Relaxed structures: Fd-3m HfW2(110) on Pnma LaGaO3(001)

1 cell of HfW2(110) on 1 of LaGaO3(001), with [1-10] along [100]; the film is strained by +2.8% and +2.7% in the plane and −1.7% along its normal. The learned potential PET-MAD placed the film on the substrate, for up to three pairs of terminations. DFT then relaxed up to 6 Å on each side of the interface, with the rest of the substrate held and the rest of the film rigid, and the same atoms of each slab alone.

The interface (14 Ga, 10 Hf, 14 La, 42 O and 20 W atoms), relaxed in r2SCAN+rVV10:
100
Lattice="5.4908 0 0 0 7.7711 0 0 0 46.08" pbc="T T F"
O 0.704 3.737 7.045
O 4.388 7.751 7.018
O 2.873 5.605 7.705
Ga 2.332 3.85 8.007
La 5.309 5.69 8.007
La 5.369 1.809 8.061
Ga 2.888 7.601 8.072
O 2.819 2.04 8.206
O 1.222 7.546 8.916
O 4.173 4.099 9.558
O 1.477 4.109 9.655
O 3.905 7.564 9.716
O 0.019 1.887 10.481
La 2.812 2.017 10.794
La 2.698 5.786 10.832
Ga 5.462 0.005 10.902
Ga 0.026 3.872 10.872
O 0.095 5.875 11.197
O 1.559 0.274 12.026
O 1.473 3.578 12.194
O 4.265 0.287 12.385
O 4.265 3.599 12.385
O 2.795 5.828 13.236
Ga 2.745 0 13.618
La 0.122 1.943 13.59
Ga 2.745 3.886 13.618
La 5.369 5.828 13.646
O 2.696 1.943 14
O 1.226 4.173 14.851
O 1.226 7.484 14.851
O 3.972 4.173 15.14
O 3.972 7.484 15.14
O 5.441 1.943 15.992
La 2.624 5.828 16.345
Ga 0 0 16.373
La 2.867 1.943 16.401
Ga 0 3.886 16.373
O 0.05 5.828 16.755
O 1.519 0.287 17.606
O 1.519 3.599 17.606
O 4.265 0.287 17.895
O 4.265 3.599 17.895
O 2.795 5.828 18.747
Ga 2.745 0 19.128
La 0.122 1.943 19.1
Ga 2.745 3.886 19.128
La 5.369 5.828 19.157
O 2.696 1.943 19.51
O 1.233 4.171 20.366
O 1.252 7.477 20.405
O 4.001 4.183 20.605
O 3.975 7.438 20.658
O 5.434 1.901 21.511
La 2.839 1.986 21.889
Ga 5.486 3.928 21.869
Ga 5.473 7.757 21.876
La 2.66 5.728 21.951
O 0.064 5.891 22.363
O 1.477 3.61 23.062
O 1.489 0.392 23.282
O 4.192 3.657 23.264
O 4.15 0.371 23.442
La 0.089 2.135 24.352
O 2.731 5.799 24.361
Ga 2.738 7.67 24.675
La 5.427 5.865 24.827
Ga 2.703 4.11 25.337
O 1.355 7.534 26.047
O 4.032 7.472 26.121
O 5.44 2.312 26.602
W 1.375 3.521 27.5
W 4.014 3.499 27.524
Hf 2.679 6.463 27.526
Hf 5.434 0.502 27.583
W 5.436 5.332 28.723
W 2.694 1.583 28.847
Hf 5.436 2.543 30.142
Hf 2.689 4.476 30.099
W 1.317 7.366 30.069
W 4.062 7.362 30.071
W 2.69 1.561 31.41
W 5.435 5.447 31.389
Hf 5.435 0.59 32.714
W 1.317 3.505 32.713
W 4.063 3.506 32.713
Hf 2.69 6.42 32.714
W 2.69 1.563 34.027
W 5.435 5.447 34.026
W 1.319 7.392 35.328
W 4.064 7.391 35.327
Hf 5.435 2.54 35.389
Hf 2.69 4.47 35.388
W 2.693 1.545 36.681
W 5.438 5.468 36.68
Hf 5.438 0.586 37.913
Hf 2.691 6.424 37.911
W 1.317 3.503 38.047
W 4.066 3.504 38.05
W 2.697 1.506 39.113
W 5.437 5.509 39.109

The strained slab of Fd-3m HfW2(110) alone (10 Hf and 20 W atoms), relaxed in r2SCAN+rVV10:
30
Lattice="5.4908 0 0 0 7.7711 0 0 0 25.6" pbc="T T F"
Hf 5.442 0.69 7.12
W 1.323 3.542 7.056
W 4.069 3.542 7.056
Hf 2.696 6.393 7.12
W 2.696 1.641 8.19
W 5.441 5.442 8.19
Hf 5.441 2.604 9.527
Hf 2.696 4.479 9.527
W 1.323 7.427 9.514
W 4.069 7.427 9.514
W 2.696 1.593 10.845
W 5.441 5.49 10.845
Hf 5.441 0.626 12.141
W 1.323 3.541 12.14
W 4.069 3.542 12.14
Hf 2.696 6.457 12.14
W 2.696 1.6 13.454
W 5.441 5.484 13.453
Hf 5.441 2.576 14.815
Hf 2.696 4.506 14.815
W 1.325 7.428 14.754
W 4.07 7.427 14.754
W 2.699 1.581 16.108
W 5.444 5.505 16.107
Hf 5.444 0.622 17.34
Hf 2.697 6.46 17.337
W 1.323 3.539 17.474
W 4.072 3.54 17.477
W 2.703 1.543 18.54
W 5.443 5.545 18.536

The interface (14 Ga, 10 Hf, 14 La, 42 O and 20 W atoms), relaxed in r2SCAN+rVV10:
100
Lattice="5.4908 0 0 0 7.7711 0 0 0 46.08" pbc="T T F"
O 4.547 0.043 7.11
O 4.545 3.844 7.11
O 2.488 5.83 7.719
La 0.047 1.947 8.03
La 5.476 5.832 8.033
Ga 2.943 3.956 8.115
Ga 2.944 7.705 8.115
O 2.627 1.942 8.174
O 1.28 4.029 9.267
O 1.281 7.627 9.27
O 3.949 4.169 9.717
O 3.951 7.482 9.714
O 5.372 1.943 10.443
Ga 0.012 0.014 10.829
La 2.821 1.944 10.797
Ga 0.012 3.873 10.83
La 2.604 5.829 10.812
O 0.125 5.828 11.171
O 1.51 0.305 12.069
O 1.51 3.58 12.069
O 4.265 0.287 12.356
O 4.265 3.599 12.356
O 2.795 5.828 13.207
Ga 2.745 0 13.589
La 0.122 1.943 13.561
Ga 2.745 3.886 13.589
La 5.369 5.828 13.617
O 2.696 1.943 13.971
O 1.226 4.173 14.822
O 1.226 7.484 14.822
O 3.972 4.173 15.111
O 3.972 7.484 15.111
O 5.441 1.943 15.963
Ga 0 0 16.344
Ga 0 3.886 16.344
La 2.624 5.828 16.316
La 2.867 1.943 16.372
O 0.05 5.828 16.726
O 1.519 0.287 17.577
O 1.519 3.599 17.577
O 4.265 0.287 17.866
O 4.265 3.599 17.866
O 2.795 5.828 18.718
Ga 2.745 0 19.099
La 0.122 1.943 19.071
Ga 2.745 3.886 19.099
La 5.369 5.828 19.128
O 2.696 1.943 19.481
O 1.252 4.165 20.353
O 1.27 7.493 20.393
O 4.003 4.167 20.567
O 4.002 7.501 20.599
O 5.484 1.924 21.445
La 2.65 5.833 21.748
Ga 5.467 3.82 21.817
Ga 5.467 0.038 21.913
La 2.781 1.89 21.917
O 0.008 5.822 22.142
O 1.414 3.596 23.167
O 1.415 0.283 23.268
O 4.162 3.527 23.27
O 4.143 0.342 23.369
O 2.8 5.813 24.113
La 5.475 5.681 24.43
Ga 2.762 3.978 24.561
La 0.027 1.979 24.82
Ga 2.762 7.696 24.76
O 0.028 7.49 25.822
O 1.355 3.982 25.877
O 4.159 3.969 25.915
W 1.478 0.024 27.274
W 4.115 0.018 27.295
Hf 2.784 2.904 27.366
Hf 0.037 4.568 27.498
W 0.042 1.831 28.575
W 2.785 5.89 28.6
Hf 2.787 0.932 29.897
W 1.423 3.837 29.894
W 4.148 3.835 29.895
Hf 0.041 6.771 29.858
W 0.042 1.907 31.206
W 2.786 5.819 31.183
Hf 2.786 2.891 32.502
Hf 0.04 4.831 32.503
W 1.413 7.747 32.502
W 4.159 7.747 32.502
W 0.041 1.918 33.815
W 2.786 5.805 33.816
W 1.415 3.862 35.117
W 4.16 3.861 35.116
Hf 2.786 0.94 35.177
Hf 0.041 6.782 35.178
W 0.043 1.939 36.469
W 2.789 5.786 36.47
Hf 2.788 2.894 37.7
Hf 0.044 4.827 37.702
W 1.414 7.745 37.836
W 4.162 7.746 37.839
W 0.042 1.979 38.898
W 2.793 5.748 38.902

The interface (14 Ga, 10 Hf, 14 La, 42 O and 20 W atoms), relaxed in r2SCAN+rVV10:
100
Lattice="5.4908 0 0 0 7.7711 0 0 0 46.08" pbc="T T F"
O 4.388 7.751 7.04
O 0.704 3.737 7.066
O 2.873 5.605 7.726
Ga 2.332 3.85 8.028
La 5.309 5.69 8.029
La 5.369 1.809 8.082
Ga 2.888 7.601 8.093
O 2.819 2.04 8.227
O 1.222 7.546 8.937
O 4.173 4.099 9.579
O 1.477 4.109 9.677
O 3.905 7.564 9.737
O 0.019 1.887 10.502
La 2.812 2.017 10.815
Ga 5.462 0.005 10.923
Ga 0.026 3.872 10.893
La 2.698 5.786 10.853
O 0.095 5.875 11.219
O 1.559 0.274 12.048
O 1.473 3.578 12.215
O 4.265 0.287 12.406
O 4.265 3.599 12.406
O 2.795 5.828 13.258
Ga 2.745 0 13.639
La 0.122 1.943 13.611
Ga 2.745 3.886 13.639
La 5.369 5.828 13.668
O 2.696 1.943 14.021
O 1.226 4.173 14.872
O 1.226 7.484 14.872
O 3.972 4.173 15.161
O 3.972 7.484 15.161
O 5.441 1.943 16.013
Ga 0 0 16.394
La 2.867 1.943 16.423
Ga 0 3.886 16.394
La 2.624 5.828 16.366
O 0.05 5.828 16.776
O 1.519 0.287 17.628
O 1.519 3.599 17.628
O 4.265 0.287 17.916
O 4.265 3.599 17.916
O 2.795 5.828 18.768
Ga 2.745 0 19.149
La 0.122 1.943 19.121
Ga 2.745 3.886 19.149
La 5.369 5.828 19.178
O 2.696 1.943 19.531
O 1.233 7.503 20.375
O 1.285 4.137 20.457
O 4.004 4.167 20.639
O 3.985 7.494 20.636
O 5.437 1.963 21.508
La 2.635 5.841 21.838
Ga 0.005 0.031 21.876
La 2.788 2.019 21.927
Ga 5.457 3.854 21.937
O 0.035 5.823 22.173
O 1.503 0.349 23.137
O 4.238 0.309 23.328
O 1.339 3.571 23.371
O 4.078 3.62 23.41
O 2.532 5.887 24.183
La 5.435 5.664 24.543
Ga 2.841 0.084 24.563
La 0.047 1.794 24.808
Ga 2.707 3.807 24.842
O 2.597 1.883 25.229
O 5.348 3.781 25.914
O 0.92 7.555 25.998
W 2.615 6.077 26.377
Hf 2.47 1.154 27.413
W 3.928 4.072 27.426
W 1.106 4.015 27.527
Hf 5.219 6.969 27.617
W 5.232 2.112 28.759
W 2.495 5.962 28.873
W 1.107 0.164 30.094
W 3.85 0.173 30.113
Hf 2.487 3.051 30.075
Hf 5.239 4.991 30.125
W 5.229 2.103 31.406
W 2.486 5.984 31.432
Hf 2.482 1.125 32.729
W 1.109 4.04 32.729
W 3.855 4.04 32.729
Hf 5.227 6.955 32.73
W 5.228 2.107 34.039
W 2.483 5.993 34.004
W 1.097 0.178 35.347
W 3.872 0.179 35.345
Hf 2.481 3.075 35.402
Hf 5.229 4.972 35.359
W 2.487 5.994 36.596
W 5.229 2.085 36.806
Hf 2.481 1.022 37.834
Hf 5.235 6.84 37.843
W 1.081 4.034 37.933
W 3.884 4.033 37.928
W 2.474 5.938 39.024

The strained slab of Fd-3m HfW2(110) alone (10 Hf and 20 W atoms), relaxed in r2SCAN+rVV10:
30
Lattice="5.4908 0 0 0 7.7711 0 0 0 25.6" pbc="T T F"
W 2.474 5.971 6.478
W 1.084 4.045 7.594
W 3.865 4.045 7.595
Hf 2.475 1.051 7.713
Hf 5.22 6.854 7.7
W 5.22 2.179 8.812
W 2.474 5.965 8.916
W 1.098 0.175 10.192
W 3.851 0.175 10.192
Hf 2.474 3.09 10.162
Hf 5.22 4.998 10.199
W 5.22 2.122 11.481
W 2.474 5.998 11.516
Hf 2.475 1.142 12.804
W 1.101 4.057 12.803
W 3.847 4.057 12.803
Hf 5.219 6.973 12.804
W 5.22 2.124 14.113
W 2.475 6.011 14.078
W 1.089 0.195 15.422
W 3.864 0.196 15.42
Hf 5.221 4.989 15.433
Hf 2.474 3.092 15.476
W 2.479 6.011 16.67
W 5.221 2.102 16.881
Hf 2.474 1.039 17.908
Hf 5.227 6.857 17.918
W 3.876 4.05 18.003
W 1.074 4.051 18.008
W 2.466 5.955 19.098
